Relaxed structures from a DFT study of MoO2Cl2 adsorbed on Si-terminated tetragonal MoSi2(112) precovered with 16.9 Si per nm²

They can include metastable forms and reference structures, such as a clean host or a free molecule. Learned potentials proposed many of the starting structures, and made any amorphous part.

A slab (Cl2Mo25O2Si81, net moment 0.5 μB), relaxed in rev-vdW-DF2 with the first 48 atoms held:
110
Lattice="12.8556 0 0 -3.222 9.6417 0 0 0 27.5" pbc="T T F"
Si 3.178 3.18 6
Si 9.606 3.18 6
Si -0.039 6.394 6
Si 6.389 6.394 6
Si 3.172 9.608 6
Si 9.6 9.608 6
Si 5.609 2.397 6.673
Si 12.036 2.397 6.673
Si 2.392 5.611 6.673
Si 8.82 5.611 6.673
Si -0.825 8.825 6.673
Si 5.603 8.825 6.673
Mo 1.581 1.583 7.321
Mo 8.009 1.583 7.321
Mo 4.793 4.797 7.321
Mo 11.22 4.797 7.321
Mo 1.576 8.011 7.321
Mo 8.004 8.011 7.321
Si 3.982 0.769 7.968
Si 10.41 0.769 7.968
Si 0.765 3.983 7.968
Si 7.193 3.983 7.968
Si 3.977 7.197 7.968
Si 10.404 7.197 7.968
Si 3.196 3.199 8.641
Si 9.624 3.199 8.641
Si -0.02 6.413 8.641
Si 6.407 6.413 8.641
Si 3.191 9.627 8.641
Si 9.619 9.627 8.641
Mo 5.597 2.385 9.289
Mo 12.024 2.385 9.289
Mo 2.38 5.599 9.289
Mo 8.808 5.599 9.289
Mo -0.836 8.813 9.289
Mo 5.591 8.813 9.289
Si 1.57 1.571 9.937
Si 7.997 1.571 9.937
Si 4.781 4.785 9.937
Si 11.209 4.785 9.937
Si 1.564 7.999 9.937
Si 7.992 7.999 9.937
Si 4 0.787 10.609
Si 10.428 0.787 10.609
Si 0.784 4.001 10.609
Si 7.212 4.001 10.609
Si 3.995 7.215 10.609
Si 10.423 7.215 10.609
Mo 3.181 3.181 11.288
Mo 9.599 3.184 11.276
Mo -0.008 6.384 11.319
Mo 6.415 6.411 11.28
Mo 3.164 9.639 11.297
Mo 9.605 9.627 11.257
Si 5.575 2.418 11.908
Si 12.021 2.406 11.899
Si 2.385 5.6 11.917
Si -0.817 8.786 11.903
Si 5.597 8.838 11.921
Si 8.812 5.587 12.011
Si 1.633 7.981 12.518
Si 8.009 8.071 12.499
Si 1.584 1.586 12.572
Si 7.985 1.623 12.61
Si 4.782 4.824 12.617
Si 11.181 4.796 12.705
Mo 10.4 0.847 13.237
Mo -2.375 7.252 13.191
Mo 4.039 7.264 13.152
Mo 4.025 0.732 13.275
Mo 0.821 3.952 13.292
Mo 7.107 4.003 13.269
Si 9.486 3.242 13.825
Si 6.571 6.461 13.796
Si 3.114 9.596 13.838
Si 9.492 9.607 13.794
Si 3.229 3.147 13.854
Si 0.034 6.354 13.929
Si 2.913 5.414 14.528
Si -1.175 9.289 14.462
Si 11.655 2.909 14.558
Si 5.766 2.337 14.656
Si 5.296 9.409 14.66
Si 8.693 7.335 15
Si 1.194 8.268 15.05
Si 1.258 2.519 15.458
Si 11.034 0.003 15.602
Si -1.792 6.615 15.636
Si 4.862 7.006 15.594
Si 6.086 4.912 15.682
Si 3.417 1.462 15.811
Si 8.187 3.601 15.782
Si 0.55 4.812 16.034
Si -0.822 8.651 16.688
Si 9.977 4.84 16.785
Si 2.787 7.687 16.771
Si -0.22 1.16 16.903
Si 4.778 3.188 16.892
Si 2.736 5.244 16.936
Si 6.328 8.338 16.907
Si 11.73 3.335 16.958
Si 4.301 9.491 17.015
Si 6.907 2.138 17.142
Si 9.119 7.473 17.445
Mo 7.383 5.06 17.767
O 7.412 7.327 17.81
O 9.36 5.84 18.089
Si -2.43 9.243 18.444
Cl 7.963 2.903 18.999
Cl 5.601 5.357 19.247

A slab (Cl2Mo25O2Si81, net moment 0.8 μB), relaxed in rev-vdW-DF2 with the first 48 atoms held:
110
Lattice="12.8556 0 0 -3.222 9.6417 0 0 0 27.5" pbc="T T F"
Si 3.178 3.18 6
Si 9.606 3.18 6
Si -0.039 6.394 6
Si 6.389 6.394 6
Si 3.172 9.608 6
Si 9.6 9.608 6
Si 5.609 2.397 6.673
Si 12.036 2.397 6.673
Si 2.392 5.611 6.673
Si 8.82 5.611 6.673
Si -0.825 8.825 6.673
Si 5.603 8.825 6.673
Mo 1.581 1.583 7.321
Mo 8.009 1.583 7.321
Mo 4.793 4.797 7.321
Mo 11.22 4.797 7.321
Mo 1.576 8.011 7.321
Mo 8.004 8.011 7.321
Si 3.982 0.769 7.968
Si 10.41 0.769 7.968
Si 0.765 3.983 7.968
Si 7.193 3.983 7.968
Si 3.977 7.197 7.968
Si 10.404 7.197 7.968
Si 3.196 3.199 8.641
Si 9.624 3.199 8.641
Si -0.02 6.413 8.641
Si 6.407 6.413 8.641
Si 3.191 9.627 8.641
Si 9.619 9.627 8.641
Mo 5.597 2.385 9.289
Mo 12.024 2.385 9.289
Mo 2.38 5.599 9.289
Mo 8.808 5.599 9.289
Mo -0.836 8.813 9.289
Mo 5.591 8.813 9.289
Si 1.57 1.571 9.937
Si 7.997 1.571 9.937
Si 4.781 4.785 9.937
Si 11.209 4.785 9.937
Si 1.564 7.999 9.937
Si 7.992 7.999 9.937
Si 4 0.787 10.609
Si 10.428 0.787 10.609
Si 0.784 4.001 10.609
Si 7.212 4.001 10.609
Si 3.995 7.215 10.609
Si 10.423 7.215 10.609
Mo 3.184 3.189 11.303
Mo 9.603 3.18 11.284
Mo -0.004 6.383 11.304
Mo 6.413 6.419 11.325
Mo 3.165 9.622 11.272
Mo 9.624 9.639 11.275
Si 5.574 2.403 11.891
Si 12.012 2.412 11.894
Si 2.379 5.607 11.904
Si -0.8 8.787 11.899
Si 5.59 8.819 11.919
Si 8.845 5.573 11.989
Si 1.609 1.601 12.512
Si 1.633 7.98 12.537
Si 8.01 8.08 12.465
Si 7.993 1.588 12.597
Si 4.789 4.825 12.646
Si 11.161 4.791 12.723
Mo 10.393 0.842 13.215
Mo 7.121 3.953 13.225
Mo -2.343 7.267 13.189
Mo 4.008 7.258 13.209
Mo 4.06 0.729 13.285
Mo 0.806 3.934 13.298
Si 6.833 6.365 13.834
Si 3.178 9.528 13.779
Si 9.447 9.536 13.819
Si 3.218 3.162 13.864
Si 9.446 3.177 13.863
Si 0.048 6.436 13.868
Si 2.789 5.394 14.484
Si -1.179 9.317 14.483
Si 6 2.095 14.609
Si 11.62 2.955 14.576
Si 5.449 9.339 14.642
Si 8.772 7.339 15.03
Si 1.184 2.067 15.169
Si 1.066 8.435 15.164
Si 6.033 4.597 15.495
Si 11.079 0.053 15.612
Si 5.392 6.894 15.608
Si -1.662 6.476 15.651
Si 3.524 1.694 15.846
Si 0.385 4.888 15.817
Si 8.234 3.877 15.915
Si 3.159 7.601 15.981
Si -0.887 8.516 16.67
Si 7.109 1.952 16.768
Si 4.131 3.869 16.798
Si 11.658 3.476 16.932
Si 2.392 5.55 16.923
Si 4.572 9.379 16.892
Si -0.285 1.285 16.96
Si 9.855 5.131 17.083
Si 6.647 8.24 17.081
Si 8.914 7.341 17.469
O 6.243 2.275 18.116
Si -2.517 9.158 18.342
Mo 5.511 3.829 19.019
Cl 5.043 6.15 18.98
Cl 7.754 4.391 19.541
O 4.507 3.241 20.22

A slab (Cl2Mo25O2Si81, net moment 0.8 μB), relaxed in rev-vdW-DF2 with the first 48 atoms held:
110
Lattice="12.8556 0 0 -3.222 9.6417 0 0 0 27.5" pbc="T T F"
Si 3.178 3.18 6
Si 9.606 3.18 6
Si -0.039 6.394 6
Si 6.389 6.394 6
Si 3.172 9.608 6
Si 9.6 9.608 6
Si 5.609 2.397 6.673
Si 12.036 2.397 6.673
Si 2.392 5.611 6.673
Si 8.82 5.611 6.673
Si -0.825 8.825 6.673
Si 5.603 8.825 6.673
Mo 1.581 1.583 7.321
Mo 8.009 1.583 7.321
Mo 4.793 4.797 7.321
Mo 11.22 4.797 7.321
Mo 1.576 8.011 7.321
Mo 8.004 8.011 7.321
Si 3.982 0.769 7.968
Si 10.41 0.769 7.968
Si 0.765 3.983 7.968
Si 7.193 3.983 7.968
Si 3.977 7.197 7.968
Si 10.404 7.197 7.968
Si 3.196 3.199 8.641
Si 9.624 3.199 8.641
Si -0.02 6.413 8.641
Si 6.407 6.413 8.641
Si 3.191 9.627 8.641
Si 9.619 9.627 8.641
Mo 5.597 2.385 9.289
Mo 12.024 2.385 9.289
Mo 2.38 5.599 9.289
Mo 8.808 5.599 9.289
Mo -0.836 8.813 9.289
Mo 5.591 8.813 9.289
Si 1.57 1.571 9.937
Si 7.997 1.571 9.937
Si 4.781 4.785 9.937
Si 11.209 4.785 9.937
Si 1.564 7.999 9.937
Si 7.992 7.999 9.937
Si 4 0.787 10.609
Si 10.428 0.787 10.609
Si 0.784 4.001 10.609
Si 7.212 4.001 10.609
Si 3.995 7.215 10.609
Si 10.423 7.215 10.609
Mo 3.188 3.192 11.314
Mo 9.604 3.178 11.279
Mo -0.005 6.384 11.304
Mo 6.413 6.419 11.322
Mo 3.164 9.625 11.277
Mo 9.623 9.637 11.274
Si 5.574 2.403 11.896
Si 12.012 2.41 11.892
Si 2.378 5.607 11.901
Si -0.802 8.785 11.901
Si 5.591 8.819 11.918
Si 8.844 5.574 11.987
Si 1.607 1.598 12.507
Si 1.631 7.978 12.536
Si 8.014 8.077 12.467
Si 7.994 1.589 12.603
Si 4.794 4.829 12.64
Si 11.163 4.79 12.719
Mo 10.394 0.835 13.216
Mo 7.122 3.958 13.222
Mo -2.346 7.266 13.191
Mo 4.008 7.259 13.203
Mo 4.056 0.719 13.293
Mo 0.799 3.935 13.292
Si 9.458 3.185 13.843
Si 6.809 6.375 13.828
Si 3.176 9.525 13.781
Si 9.454 9.545 13.816
Si 3.205 3.151 13.882
Si 0.043 6.424 13.873
Si 2.785 5.392 14.477
Si -1.174 9.296 14.485
Si 6.041 2.069 14.628
Si 11.621 2.949 14.577
Si 5.458 9.319 14.648
Si 8.759 7.335 15.029
Si 1.148 2.043 15.154
Si 1.069 8.403 15.157
Si 6.015 4.599 15.46
Si 11.08 0.046 15.614
Si 5.382 6.9 15.622
Si -1.678 6.464 15.658
Si 3.465 1.64 15.819
Si 0.372 4.873 15.824
Si 8.221 3.853 15.865
Si 3.16 7.602 16.016
Si 4.104 3.808 16.727
Si -0.884 8.502 16.674
Si 7.05 2.031 16.849
Si 11.64 3.469 16.931
Si 2.403 5.511 16.908
Si 4.55 9.441 16.878
Si -0.301 1.281 16.969
Si 9.834 5.093 17.071
Si 6.626 8.275 17.09
Si 8.883 7.309 17.467
O 4.691 3.571 18.243
Si -2.533 9.132 18.329
Mo 6.372 3.12 19.093
Cl 8.766 2.938 19.172
Cl 6.618 5.381 19.67
O 5.946 1.961 20.221
